Relaxed crystal structures

Mg6V2O9 (P-31m), relaxed in r2SCAN+U:
{"group": "P-31m", "cell": {"a": 5.134, "c": 7.23}, "sites": [["V", "2c", "1/3", "2/3", 0], ["Mg", "6k", 0.6741, 0, 0.3315], ["O", "6k", 0.3578, 0, 0.1682], ["O", "1b", 0, 0, 0.5], ["O", "2d", "1/3", "2/3", 0.5]]}

Ni5V2O8 (Immm), relaxed in r2SCAN+U:
{"group": "Immm", "cell": {"a": 5.901, "b": 5.846, "c": 8.463}, "sites": [["V", "2c", 0.5, 0.5, 0], ["V", "2b", 0, 0.5, 0.5], ["Ni", "2d", 0.5, 0, 0.5], ["Ni", "8k", 0.25, 0.25, 0.25], ["O", "4i", 0, 0, 0.2671], ["O", "4j", 0.5, 0, 0.251], ["O", "8n", 0.264, 0.2532, 0]]}

Ga3V5O12 (I212121), relaxed in r2SCAN+U:
{"group": "I2_12_12_1", "cell": {"a": 17.715, "b": 5.866, "c": 8.27}, "sites": [["Ga", "4c", 0, 0.25, 0.8726], ["Ga", "8d", 0.3303, 0.257, 0.8668], ["V", "4a", 0.001, 0, 0.25], ["V", "4a", 0.6662, 0, 0.25], ["V", "8d", 0.0874, 0.2364, 0.51], ["V", "4b", 0.25, 0.7657, 0], ["O", "8d", -0.0022, 0.9926, 0.0092], ["O", "8d", 0.3352, 0.9885, 0.9798], ["O", "8d", 0.6673, 0.9886, 0.0025], ["O", "8d", 0.0828, 0.267, 0.7401], ["O", "8d", 0.4211, 0.2551, 0.7411], ["O", "8d", 0.753, 0.2299, 0.7357]]}

Mg3Ge3V2O12 (I212121), relaxed in r2SCAN+U:
{"group": "I2_12_12_1", "cell": {"a": 17.564, "b": 5.789, "c": 8.234}, "sites": [["Ge", "4c", 0, 0.25, 0.8776], ["Ge", "8d", 0.3336, 0.2585, 0.8669], ["Mg", "4a", 0, 0, 0.25], ["V", "4a", 0.6632, 0, 0.25], ["Mg", "8d", 0.0842, 0.2316, 0.5091], ["V", "4b", 0.25, 0.7736, 0], ["O", "8d", 0.9996, -0.0008, 1.0011], ["O", "8d", 0.3307, 1.0059, 0.982], ["O", "8d", 0.6673, 0.9922, -0.0003], ["O", "8d", 0.0823, 0.2643, 0.7535], ["O", "8d", 0.4169, 0.2538, 0.7468], ["O", "8d", 0.7489, 0.2274, 0.7401]]}

Ni3Ge3V2O12 (C2/m), relaxed in r2SCAN+U:
{"group": "C2/m", "cell": {"a": 9.925, "b": 17.509, "c": 5.761, "beta": 123.9}, "sites": [["Ge", "4i", 0.1245, 0, 0.8887], ["Ge", "8j", 0.1196, 0.3329, 0.8781], ["Ni", "2d", 0, 0.5, 0.5], ["Ni", "2b", 0, 0.5, 0], ["Ni", "8j", 0.7569, 0.0834, 0.4936], ["V", "4g", 0, 0.1646, 0], ["V", "4f", 0.25, 0.25, 0.5], ["O", "4i", 0.2523, 0, 0.2615], ["O", "4i", 0.2491, 0, 0.7571], ["O", "8j", 0.2404, 0.3297, 0.2453], ["O", "8j", 0.2484, 0.333, 0.751], ["O", "8j", 0.0022, 0.0829, 0.7679], ["O", "8j", 0.9938, 0.2502, 0.7557], ["O", "8j", 0.9979, 0.4162, 0.7486]]}

Mg3Ge3V2O12 (C2/c), relaxed in r2SCAN+U:
{"group": "C2/c", "cell": {"a": 12.019, "b": 17.078, "c": 10.288, "beta": 124.85}, "sites": [["Mg", "4e", 0, 0.1046, 0.25], ["Mg", "4e", 0, 0.6251, 0.25], ["Mg", "8f", 0.0935, 0.1984, 0.6456], ["Mg", "8f", 0.1903, 0.4388, 0.3732], ["Ge", "8f", 0.0602, 0.3134, 0.1171], ["Ge", "8f", 0.1904, 0.0634, 0.8703], ["Ge", "8f", 0.2499, 0.1232, 0.256], ["V", "4a", 0, 0, 0], ["V", "4b", 0, 0.5, 0], ["V", "4c", 0.25, 0.25, 0], ["V", "4d", 0.25, 0.25, 0.5], ["O", "8f", 0.0138, 0.4093, 0.1292], ["O", "8f", 0.0593, 0.2396, 0.4317], ["O", "8f", 0.079, 0.1005, 0.1126], ["O", "8f", 0.08, 0.2952, 0.9621], ["O", "8f", 0.1113, 0.0098, 0.4087], ["O", "8f", 0.1334, 0.449, 0.7126], ["O", "8f", 0.1392, 0.1599, 0.8667], ["O", "8f", 0.1414, 0.4595, 0.9755], ["O", "8f", 0.1525, 0.0621, 0.6772], ["O", "8f", 0.1806, 0.2999, 0.7878], ["O", "8f", 0.2102, 0.31, 0.3073], ["O", "8f", 0.2343, 0.1424, 0.4139]]}

Mg3Ge3V2O12 (C2/m), relaxed in r2SCAN+U:
{"group": "C2/m", "cell": {"a": 9.883, "b": 17.555, "c": 5.757, "beta": 123.49}, "sites": [["Ge", "4i", 0.129, 0, 0.8995], ["Ge", "8j", 0.1186, 0.3333, 0.8752], ["Mg", "2d", 0, 0.5, 0.5], ["Mg", "2b", 0, 0.5, 0], ["Mg", "8j", 0.7627, 0.084, 0.4908], ["V", "4g", 0, 0.1651, 0], ["V", "4f", 0.25, 0.25, 0.5], ["O", "4i", 0.2533, 0, 0.2685], ["O", "4i", 0.2502, 0, 0.7605], ["O", "8j", 0.2384, 0.3289, 0.2411], ["O", "8j", 0.2488, 0.3338, 0.7477], ["O", "8j", 0.0058, 0.0825, 0.7733], ["O", "8j", 0.994, 0.2502, 0.7544], ["O", "8j", 0.9976, 0.4162, 0.7485]]}
